Relaxed structures from a DFT study of an O vacancy near the interface of amorphous HfO2 on amorphous InGaZnO4

They can include metastable forms and reference structures, such as a clean host or a free molecule. Learned potentials proposed many of the starting structures, and made any amorphous part.

A reaction's end (Ga20HHf40In20O159Zn20, charge +1), relaxed in r2SCAN:
260
Lattice="11 0 0 0 11 0 0 0 26.3517" pbc="T T T"
O 6.039 8.377 0.049
O 7.876 1.152 0.058
In 1.669 9.248 0.271
O 4.264 5.721 0.426
O 5.135 0.069 0.456
Ga 0.747 4.293 0.666
O 3.417 8.265 0.678
O 10.249 5.491 0.814
In 9.66 1.994 0.981
Zn 5.156 1.961 1.115
O 0.179 7.861 1.117
O 7.577 9.806 1.51
O 7.193 5.341 1.556
Zn 6.931 7.431 1.551
O 0.611 2.746 1.872
O 1.75 5.298 1.95
In 9.651 9.503 1.9
In 4.822 9.565 1.854
O 0.709 10.23 1.852
In 1.835 0.984 1.983
Zn 7.273 0.604 2.143
O 3.574 2.129 2.232
In 3.585 6.578 2.241
Ga 8.95 5.47 2.276
O 8.737 7.437 2.254
O 6.583 2.398 2.377
Ga 0.635 6.727 2.512
O 9.265 0.712 2.648
O 9.182 3.598 2.662
O 5.34 7.719 2.744
Zn 6.168 4.213 2.84
Zn 2.93 3.785 2.896
O 3.16 10.403 2.865
O 1.966 7.794 3.125
O 4.487 4.895 3.406
O 5.801 10.848 3.397
O 10.401 5.896 3.619
Ga 1.553 9.573 3.621
Zn 4.168 0.89 3.784
In 0.065 3.792 3.79
Zn 8.105 2.477 3.937
O 10.338 9.242 3.94
O 1.169 0.602 4.099
O 7.617 5.959 4.411
In 9.077 7.584 4.521
O 1.952 3.997 4.556
In 10.151 0.336 4.652
In 5.72 7.201 4.744
Ga 6.793 10.378 4.856
O 6.701 3.283 5.039
O 3.597 6.774 4.97
O 7.257 8.647 4.959
O 8.124 0.699 5.212
O 10.155 2.62 5.224
O 3.659 1.743 5.412
O 1.994 9.412 5.465
In 3.649 4.741 5.558
Ga 7.234 4.84 5.838
In 1.948 0.651 6.134
Zn 5.358 2.187 6.076
Ga 2.939 7.987 6.148
O 5.927 0.116 6.311
O 5.621 5.638 6.303
O 9.902 7.55 6.449
O 10.921 10.775 6.564
O 4.707 8.501 6.651
Zn 0.344 8.844 6.808
Ga 10.592 3.09 6.97
Ga 7.711 1.001 7.083
O 8.306 4.937 7.335
O 0.034 4.81 7.446
Ga 4.826 10.159 7.447
O 1.781 7.486 7.485
O 3.224 4.445 7.605
Ga 9.719 6.147 7.573
O 0.946 1.957 7.683
O 6.407 2.241 7.709
Zn 5.549 7.029 7.685
O 3.101 10.767 7.728
O 9.142 2.217 7.801
Zn 1.718 5.625 8.031
O 8.453 10.65 8.094
In 10.347 0.493 8.552
O 7.178 7.325 8.662
In 7.684 3.534 8.858
O 0.558 9.67 8.977
O 5.715 10.406 9.01
Zn 2.046 2.38 9.19
Ga 4.212 4.565 9.215
O 4.431 6.525 9.181
O 10.138 6.78 9.312
In 7.538 9.237 9.274
Ga 2.359 10.091 9.29
Zn 5.547 1.365 9.408
O 3.945 2.687 9.655
O 6.022 4.552 9.925
O 3.589 8.956 10.029
Ga 10.842 8.376 10.124
O 2.467 5.375 10.17
O 7.148 2.041 10.317
O 2.248 0.587 10.365
In 6.248 6.63 10.481
Ga 3.103 7.176 10.483
O 9.998 1.033 10.623
O 8.831 4.043 10.562
Ga 9.439 5.769 10.704
O 9.231 9.136 10.685
O 1 2.951 10.781
O 1.353 7.873 11.098
O 6.44 8.746 11.125
Ga 4.872 9.769 11.178
O 5.321 0.534 11.373
In 8.068 0.554 11.422
Zn 0.71 0.597 11.538
In 3.667 1.697 11.591
Ga 1.612 4.481 11.556
O 8.042 6.492 11.623
O 10.858 5.308 11.74
Zn 7.033 3.381 11.764
O 4.458 6.664 11.847
In 10.096 2.936 11.921
O 3.321 3.653 12.41
In 8.406 8.527 12.589
O 0.575 10.084 12.68
Ga 4.407 5.089 12.758
O 4.045 9.329 12.798
O 8.27 2.159 12.903
Ga 1.102 8.393 12.974
O 6.104 4.403 13.113
O 0.325 1.763 13.229
O 10.297 7.687 13.231
O 7.974 10.527 13.213
Zn 5.324 8.096 13.435
O 3.018 1.07 13.465
O 1.183 4.285 13.457
Zn 7.522 5.808 13.599
O 1.828 6.777 13.617
Hf 10.893 5.844 13.793
O 9.172 4.739 13.912
O 7.067 7.636 13.87
Zn 10.928 0.014 14.167
Hf 1.988 2.621 14.179
Zn 3.256 10.303 14.29
O 4.197 5.535 14.554
Hf 7.87 0.99 14.728
O 1.862 8.887 14.934
O 6.178 2.314 15.177
Hf 2.91 7.009 15.333
O 4.609 8.102 15.315
O 9.508 0.166 15.448
Hf 5.467 4.191 15.388
O 3.608 2.91 15.71
O 7.119 5.285 15.656
O 1.029 0.258 15.817
O 0.934 2.759 15.847
O 10.436 5.977 15.784
O 8.991 2.515 15.906
O 6.593 10.881 15.943
Hf 9.009 4.497 16.007
O 4.046 10.644 16.087
O 2.036 5.346 16.214
Hf 4.983 1.313 16.53
Hf 5.608 9.17 16.657
Hf 10.609 1.469 16.796
Hf 1.109 9.53 16.814
O 7.321 8.076 16.921
O 2.246 7.716 17.226
O 10.644 8.071 17.23
Hf 2.171 3.445 17.325
O 5.364 4.369 17.39
O 10.755 4.155 17.482
Hf 0.619 6.235 17.458
O 10.451 10.55 17.81
O 8.193 4.742 17.883
O 4.929 7.504 17.91
Hf 6.537 6.177 18.054
Hf 8.863 8.607 18.076
O 6.118 1.543 18.17
O 3.675 2.252 18.207
O 1.232 1.855 18.314
O 2.259 10.17 18.302
O 5.047 9.977 18.591
O 2.043 5.007 18.736
O 9.562 1.917 18.756
O 7.914 10.253 18.857
Hf 3.417 8.461 19.043
Hf 9.618 3.936 19.124
Hf 5.345 3.298 19.235
O 8.039 7.16 19.172
O 10.535 6.005 19.281
Hf 2.632 0.86 19.543
Hf 9.679 0.095 19.558
Hf 6.205 0.146 19.735
O 5.71 5.427 19.692
O 1.62 7.675 19.799
O 9.96 8.897 19.97
O 7.006 2.822 20.26
O 4.629 1.305 20.38
O 8.559 4.884 20.521
Hf 1.236 5.594 20.453
O 0.189 3.803 20.64
O 2.897 9.956 20.622
O 0.383 0.23 20.667
O 4.221 7.661 20.72
O 4.184 3.817 20.812
Hf 9.192 6.736 20.895
O 8.266 0.453 21.146
Hf 0.779 9.087 21.083
O 2.288 1.959 21.29
O 6.064 9.947 21.47
Hf 4.584 5.745 21.581
H 8.454 1.232 21.706
O 0.08 6.949 21.774
Hf 0.392 2.125 21.887
Hf 7.566 3.748 21.921
O 7.864 7.809 21.893
O 2.471 5.869 21.988
Hf 4.125 2.31 22.326
O 6.401 5.317 22.293
Hf 4.136 9.212 22.278
O 9.342 2.763 22.455
Hf 7.891 9.738 22.481
O 2.056 8.643 22.605
O 10.073 9.492 22.568
O 4.045 0.197 22.829
O 6.227 2.413 22.871
O 8.846 5.54 22.859
O 5.045 7.42 23.138
O 4.12 4.236 23.236
O 0.742 3.338 23.449
O 0.607 0.752 23.473
Hf 1.475 6.936 23.483
Hf 7.153 6.739 23.6
O 8.524 0.048 24.04
Hf 9.937 4.219 24.01
O 7.233 8.774 24.111
O 3.257 2.037 24.301
Hf 10.377 10.351 24.415
O 10.996 5.933 24.533
O 3.843 9.221 24.503
O 6.075 0.205 24.557
O 8.084 3.701 24.737
O 2.894 6.284 24.679
Hf 6.959 2.008 24.774
Hf 4.066 0.162 24.898
O 5.799 5.783 24.893
O 0.578 8.521 24.885
Hf 1.249 1.957 25.044
Hf 3.94 4.361 25.207
O 8.311 6.528 25.326
Hf 4.511 7.396 25.371
O 5.478 2.972 25.775
O 10.595 3.253 25.773
Hf 7.277 10.001 25.816
O 10.809 0.702 25.941
Hf 10.089 7.186 25.885
O 9.29 9.213 25.928
O 2.173 3.662 25.988
Zn 7.148 4.962 26.045
O 2.351 0.341 26.12

A reaction's end (Ga20HHf40In20O159Zn20, charge +1), relaxed in r2SCAN:
260
Lattice="11 0 0 0 11 0 0 0 26.3517" pbc="T T T"
O 7.958 1.128 0.009
O 6.064 8.423 0.084
In 1.712 9.332 0.248
O 4.301 5.776 0.444
O 5.23 0.104 0.475
Ga 0.802 4.32 0.696
O 3.435 8.313 0.686
O 10.346 5.583 0.859
Zn 5.229 2.043 1.024
In 9.669 2.039 0.964
O 0.182 7.963 1.122
Zn 6.95 7.421 1.527
O 7.647 9.822 1.508
O 7.182 5.373 1.617
In 4.869 9.578 1.831
In 1.909 1.029 1.943
O 0.683 2.785 1.938
In 9.691 9.525 1.88
O 0.746 10.294 1.867
O 1.797 5.329 1.986
Zn 7.276 0.62 2.064
O 3.652 2.158 2.232
Ga 8.976 5.494 2.228
In 3.608 6.621 2.238
O 8.743 7.44 2.291
O 6.618 2.409 2.397
Ga 0.633 6.761 2.465
O 9.267 0.81 2.677
O 9.221 3.648 2.653
O 5.37 7.738 2.763
Zn 2.962 3.8 2.886
Zn 6.192 4.213 2.886
O 3.217 10.438 2.853
O 1.97 7.815 3.123
O 5.858 10.852 3.404
O 4.515 4.896 3.46
O 10.439 5.927 3.628
Ga 1.62 9.608 3.588
Zn 4.248 0.934 3.742
In 0.099 3.84 3.785
Zn 8.141 2.455 3.881
O 10.328 9.269 3.936
O 1.224 0.614 4.107
O 7.649 5.964 4.502
In 9.109 7.585 4.518
In 10.193 0.359 4.618
O 1.992 3.995 4.569
In 5.782 7.182 4.742
O 3.661 6.819 4.94
Ga 6.841 10.374 4.855
O 7.287 8.642 4.995
O 6.763 3.261 5.058
O 8.169 0.677 5.238
O 10.197 2.634 5.198
O 3.734 1.735 5.41
O 2.06 9.426 5.441
In 3.644 4.802 5.554
Ga 7.257 4.812 5.89
In 2.019 0.621 6.104
Zn 5.421 2.161 6.09
Ga 2.995 8.004 6.135
O 5.97 0.085 6.336
O 5.634 5.612 6.314
O 9.912 7.513 6.471
O 10.962 10.739 6.512
O 4.752 8.465 6.713
Zn 0.382 8.795 6.777
Ga 10.627 3.058 6.945
Ga 7.731 0.976 7.094
O 0.07 4.77 7.432
O 8.33 4.897 7.392
O 1.817 7.433 7.41
Ga 4.873 10.134 7.478
O 0.991 1.926 7.617
O 3.277 4.488 7.577
Ga 9.756 6.1 7.59
O 6.457 2.24 7.723
Zn 5.556 6.964 7.729
O 3.138 10.719 7.715
O 9.185 2.169 7.769
Zn 1.738 5.608 8.094
O 8.457 10.596 8.079
In 10.394 0.4 8.457
O 7.196 7.266 8.691
O 0.589 9.544 8.847
In 7.794 3.467 8.926
O 5.743 10.401 9.053
Zn 2.021 2.275 9.171
Ga 4.199 4.525 9.261
O 4.505 6.434 9.255
O 10.251 6.684 9.331
In 7.558 9.187 9.264
Ga 2.372 9.994 9.263
Zn 5.499 1.382 9.444
O 3.929 2.668 9.556
O 6.093 4.47 10.014
O 3.638 8.899 10.007
O 2.395 5.387 10.106
Ga 10.893 8.338 10.078
O 2.154 0.466 10.295
O 7.17 1.962 10.292
O 10.08 0.941 10.428
Ga 3.149 7.133 10.534
O 9.032 3.969 10.574
In 6.323 6.588 10.552
O 9.27 9.04 10.614
Ga 9.633 5.694 10.777
O 1.329 2.748 10.958
O 1.39 7.896 11.075
O 6.489 8.766 11.102
Ga 4.916 9.83 11.109
O 5.066 0.657 11.317
In 8.292 0.635 11.367
Zn 0.645 0.614 11.56
In 3.395 1.826 11.574
Ga 1.706 4.405 11.631
O 8.177 6.422 11.622
Zn 6.741 3.321 11.707
O 0.004 5.215 11.906
O 4.538 6.739 11.876
O 3.492 3.907 12.142
In 9.873 3.216 12.415
In 8.569 8.437 12.552
O 0.298 9.958 12.57
O 4.226 9.403 12.794
O 7.931 2.161 12.902
Ga 4.455 5.222 12.882
Ga 1.059 8.329 12.958
O 8.082 10.497 13.046
O 6.174 4.51 13.148
O 10.787 1.563 13.212
O 2.668 1.012 13.342
O 10.391 7.485 13.353
O 2.014 6.699 13.455
Zn 5.517 8.243 13.49
O 1.19 3.922 13.593
Zn 7.75 5.773 13.664
O 7.212 7.607 13.848
Zn 10.27 10.719 13.945
O 9.392 4.595 13.965
Hf 0.23 5.725 14.11
Zn 3.284 10.317 14.164
Hf 1.447 2.127 14.455
Hf 7.434 0.977 14.631
O 4.253 5.52 14.713
O 1.85 8.857 14.751
O 5.669 2.259 15.089
Hf 2.987 7.136 15.272
O 4.71 8.214 15.34
Hf 5.658 4.239 15.396
O 8.986 10.899 15.397
O 0.682 0.325 15.521
O 7.339 5.197 15.643
O 8.452 2.364 15.741
O 6.104 10.836 15.741
O 1.66 5.646 15.843
O 2.904 2.614 15.85
O 0.126 2.799 15.941
O 10.211 6.024 15.899
Hf 9.17 4.298 16.143
O 3.362 10.723 16.079
Hf 4.537 1.257 16.537
Hf 10.021 1.174 16.57
Hf 1.312 9.739 16.708
Hf 5.825 9.054 16.784
O 7.485 8.012 16.924
O 10.801 8.252 17.128
O 2.396 7.851 17.152
O 5.397 4.324 17.347
Hf 0.607 6.417 17.439
Hf 1.77 3.345 17.467
O 10.869 4.339 17.646
O 10.483 10.592 17.779
O 8.3 4.611 17.938
O 5.076 7.426 17.944
O 5.882 1.504 18.05
Hf 6.711 6.112 18.141
Hf 9.018 8.705 18.108
O 3.482 2.282 18.269
O 9.321 1.923 18.368
O 2.225 10.268 18.374
O 5.081 9.962 18.521
O 2.088 5.116 18.583
O 7.938 10.347 18.56
O 1.03 1.978 18.659
Hf 3.533 8.514 19.024
Hf 5.229 3.24 19.163
Hf 9.793 3.749 19.221
O 8.124 7.169 19.204
O 10.569 6.14 19.312
Hf 9.718 0.291 19.606
Hf 6.337 0.283 19.737
Hf 2.584 0.856 19.685
O 5.842 5.311 19.717
O 1.669 7.742 19.716
O 9.992 9.049 19.93
O 6.869 2.572 20.191
O 4.578 1.296 20.379
Hf 1.326 5.725 20.378
O 8.647 4.717 20.517
H 9.851 2.083 20.611
O 2.986 9.948 20.631
O 0.51 0.199 20.659
O 0.302 3.965 20.729
O 4.263 7.631 20.677
O 4.172 3.843 20.804
O 8.181 0.261 20.916
Hf 9.228 6.631 20.919
Hf 0.807 9.115 21.046
O 2.267 2.014 21.401
O 6.029 9.951 21.417
Hf 4.62 5.758 21.599
O 0.119 7.015 21.74
Hf 7.456 3.661 21.775
Hf 0.377 2.168 21.861
O 7.929 7.824 21.858
O 2.505 5.922 21.974
Hf 4.133 2.36 22.346
O 6.45 5.299 22.301
Hf 4.194 9.257 22.27
Hf 7.933 9.773 22.343
O 10.117 9.527 22.546
O 2.086 8.685 22.6
O 4.081 0.255 22.848
O 8.877 5.588 22.841
O 6.19 2.455 22.908
O 8.909 2.788 22.947
O 5.061 7.437 23.111
O 4.131 4.301 23.227
O 0.635 0.786 23.447
O 0.505 3.358 23.491
Hf 1.505 6.97 23.454
Hf 7.204 6.777 23.603
O 8.58 0.129 23.944
O 7.247 8.84 24.067
Hf 9.767 4.343 24.186
O 3.267 2.118 24.308
Hf 7.486 1.889 24.431
Hf 10.441 10.369 24.363
O 0.042 5.999 24.549
O 3.951 9.308 24.519
O 6.163 0.34 24.575
O 2.913 6.368 24.694
Hf 4.16 0.267 24.894
O 5.845 5.882 24.907
O 0.623 8.599 24.882
Hf 1.229 2.031 25.009
O 8.124 3.695 25.19
Hf 3.955 4.384 25.206
O 8.412 6.517 25.27
Hf 4.537 7.446 25.346
O 5.47 3.171 25.85
Hf 7.286 10.032 25.794
O 10.85 0.737 25.913
O 10.655 3.296 25.879
Hf 10.13 7.252 25.855
O 9.31 9.267 25.878
O 2.196 3.698 25.996
O 2.415 0.397 26.135
Zn 6.813 4.738 26.181

A reaction's end (Ga20HHf40In20O159Zn20, charge +1), relaxed in r2SCAN:
260
Lattice="11 0 0 0 11 0 0 0 26.3517" pbc="T T T"
O 6.044 8.483 0.091
In 1.69 9.368 0.262
O 5.2 0.14 0.471
O 4.279 5.82 0.479
Ga 0.768 4.359 0.696
O 3.409 8.346 0.719
In 9.635 2.086 0.948
O 10.341 5.645 0.917
Zn 5.24 2.077 1.018
O 0.154 8.021 1.133
Zn 6.936 7.443 1.506
O 7.631 9.885 1.503
O 7.174 5.395 1.595
In 4.861 9.614 1.846
O 0.652 2.819 1.927
In 9.67 9.579 1.896
O 0.723 10.341 1.872
In 1.889 1.071 1.951
O 1.784 5.359 1.984
Zn 7.274 0.666 2.098
O 3.645 2.193 2.215
Ga 8.946 5.535 2.271
In 3.583 6.662 2.295
O 8.717 7.485 2.298
O 6.607 2.444 2.399
Ga 0.599 6.781 2.454
O 9.261 0.846 2.672
O 9.2 3.684 2.667
O 5.368 7.767 2.764
Zn 2.948 3.831 2.877
Zn 6.181 4.248 2.867
O 3.202 10.471 2.854
O 1.927 7.844 3.129
O 5.845 10.884 3.411
O 4.508 4.911 3.457
Ga 1.602 9.642 3.592
Zn 4.234 0.973 3.739
O 10.422 5.963 3.651
In 0.085 3.871 3.79
Zn 8.139 2.496 3.906
O 10.312 9.307 3.944
O 1.215 0.645 4.115
O 7.652 5.978 4.487
In 9.107 7.618 4.534
In 10.185 0.391 4.63
O 1.982 4.022 4.561
In 5.784 7.206 4.743
O 3.655 6.836 4.908
Ga 6.829 10.397 4.861
O 7.283 8.667 4.998
O 6.752 3.278 5.073
O 8.159 0.697 5.243
O 10.181 2.656 5.199
O 3.726 1.763 5.412
O 2.059 9.448 5.439
In 3.647 4.813 5.548
Ga 7.255 4.833 5.889
In 2.02 0.636 6.112
Zn 5.41 2.177 6.107
Ga 2.988 8.014 6.115
O 5.959 0.096 6.343
O 5.633 5.642 6.302
O 9.901 7.528 6.488
O 10.962 10.747 6.517
O 4.746 8.468 6.704
Zn 0.382 8.801 6.787
Ga 10.62 3.066 6.952
Ga 7.724 0.981 7.105
O 0.067 4.778 7.431
O 8.326 4.901 7.392
O 1.818 7.428 7.389
Ga 4.87 10.134 7.483
O 0.989 1.937 7.618
O 3.287 4.496 7.571
Ga 9.751 6.106 7.598
O 6.449 2.242 7.736
Zn 5.549 6.975 7.735
O 3.136 10.723 7.719
O 9.183 2.173 7.776
Zn 1.742 5.607 8.087
O 8.453 10.596 8.079
In 10.393 0.397 8.458
O 7.196 7.265 8.692
O 0.591 9.528 8.848
In 7.79 3.467 8.931
O 5.74 10.391 9.059
Zn 2.006 2.271 9.184
Ga 4.198 4.52 9.261
O 4.509 6.429 9.26
O 10.253 6.668 9.342
In 7.563 9.185 9.27
Ga 2.372 9.99 9.263
Zn 5.497 1.378 9.46
O 3.922 2.665 9.562
O 6.094 4.463 10.023
O 3.632 8.888 10.007
O 2.401 5.375 10.111
Ga 10.898 8.323 10.084
O 2.143 0.457 10.298
O 7.175 1.947 10.295
O 10.094 0.921 10.43
Ga 3.154 7.121 10.541
O 9.011 3.957 10.604
In 6.332 6.58 10.555
O 9.276 9.029 10.618
Ga 9.63 5.68 10.79
O 1.325 2.744 10.97
O 1.39 7.87 11.087
O 6.493 8.757 11.109
Ga 4.917 9.818 11.104
O 5.052 0.645 11.322
In 8.307 0.628 11.371
Zn 0.644 0.563 11.576
In 3.385 1.819 11.581
Ga 1.707 4.4 11.64
O 8.181 6.418 11.633
Zn 6.789 3.325 11.711
O 0 5.198 11.92
O 4.547 6.721 11.88
O 3.483 3.892 12.171
In 9.889 3.201 12.438
In 8.575 8.416 12.553
O 0.295 9.912 12.593
O 4.227 9.371 12.785
O 7.938 2.14 12.91
Ga 4.478 5.2 12.877
Ga 1.055 8.278 12.971
O 8.103 10.477 13.047
O 10.755 1.507 13.207
O 6.215 4.516 13.156
O 2.629 0.976 13.325
O 10.386 7.446 13.381
O 2.017 6.639 13.459
Zn 5.521 8.226 13.496
O 1.139 3.869 13.605
Zn 7.786 5.777 13.732
O 7.22 7.598 13.868
O 9.379 4.569 14.001
Zn 10.242 10.67 13.958
Hf 0.234 5.689 14.134
Zn 3.254 10.273 14.128
Hf 1.402 2.065 14.458
Hf 7.431 0.932 14.626
O 4.279 5.473 14.711
O 1.857 8.793 14.755
O 5.66 2.214 15.012
Hf 3.013 7.076 15.275
Hf 5.701 4.194 15.36
O 4.73 8.161 15.352
O 8.965 10.838 15.425
O 0.654 0.28 15.531
O 6.074 10.769 15.679
O 8.419 2.311 15.771
O 2.86 2.561 15.825
O 7.355 5.191 15.765
O 0.064 2.755 15.946
O 1.682 5.591 15.86
O 10.238 5.965 15.936
O 3.315 10.688 16.036
Hf 9.251 4.204 16.189
Hf 4.515 1.208 16.437
Hf 9.998 1.102 16.609
Hf 1.341 9.694 16.699
Hf 5.898 8.982 16.771
O 7.587 7.992 16.891
O 10.85 8.206 17.142
O 2.449 7.78 17.157
O 5.311 4.212 17.273
Hf 1.779 3.297 17.469
Hf 0.639 6.365 17.461
O 10.921 4.284 17.697
O 10.515 10.548 17.823
O 5.857 1.397 17.934
O 5.183 7.312 17.936
O 8.405 4.533 17.967
Hf 6.87 6.011 18.035
Hf 9.072 8.718 18.121
O 3.484 2.227 18.225
O 9.361 1.898 18.408
O 2.282 10.177 18.357
O 5.11 9.85 18.492
O 7.942 10.329 18.527
O 1.063 1.887 18.629
O 2.137 5.058 18.625
Hf 5.259 3.099 19.031
Hf 3.612 8.405 18.993
O 8.171 7.125 19.174
Hf 9.842 3.698 19.325
O 10.595 6.088 19.354
Hf 2.65 0.774 19.626
O 6.284 4.936 19.59
Hf 6.382 0.225 19.689
Hf 9.802 0.34 19.676
O 1.704 7.696 19.699
O 6.909 2.347 20.013
O 10.025 8.983 19.964
O 4.603 1.235 20.308
Hf 1.337 5.71 20.389
O 3.069 9.867 20.602
O 0.65 0.146 20.663
O 0.387 3.928 20.75
O 8.716 4.677 20.667
O 4.265 7.474 20.663
O 8.211 0.222 20.899
O 4.652 3.837 20.945
Hf 9.23 6.664 20.938
Hf 0.854 9.062 21.006
O 2.404 2.091 21.251
Hf 7.024 3.811 21.387
O 6.02 9.95 21.408
Hf 0.528 2.105 21.773
O 0.135 7.041 21.753
O 7.901 7.871 21.84
Hf 4.508 5.85 21.898
H 9.075 2.318 22.021
O 2.423 5.869 22.064
O 6.441 5.488 22.298
Hf 4.191 9.313 22.274
Hf 7.936 9.8 22.336
Hf 4.144 2.338 22.372
O 2.1 8.687 22.601
O 10.087 9.553 22.559
O 6.153 2.49 22.816
O 8.689 2.88 22.758
O 4.066 0.267 22.851
O 8.942 5.807 22.927
O 4.983 7.505 23.167
O 4.065 4.304 23.31
O 0.686 0.772 23.439
O 0.38 3.305 23.443
Hf 1.452 7.02 23.504
Hf 7.238 6.857 23.643
O 8.566 0.232 23.91
Hf 9.77 4.399 24.107
O 7.239 8.902 24.079
O 3.223 2.107 24.306
Hf 10.418 10.412 24.345
Hf 7.398 1.945 24.368
O 6.115 0.387 24.563
O 0.022 6.01 24.618
O 3.891 9.347 24.561
O 2.891 6.409 24.714
Hf 4.11 0.289 24.932
O 5.822 5.941 24.91
O 0.597 8.627 24.887
Hf 1.181 2.068 24.995
O 8.107 3.749 25.044
Hf 3.939 4.428 25.288
O 8.348 6.586 25.379
Hf 4.506 7.496 25.394
O 5.484 3.202 25.829
Hf 7.267 10.108 25.803
O 10.807 0.805 25.89
O 10.611 3.379 25.865
Hf 10.094 7.298 25.892
O 9.29 9.331 25.872
O 2.168 3.721 25.997
Zn 6.867 4.801 26.133
O 2.373 0.431 26.158
O 7.914 1.204 26.331
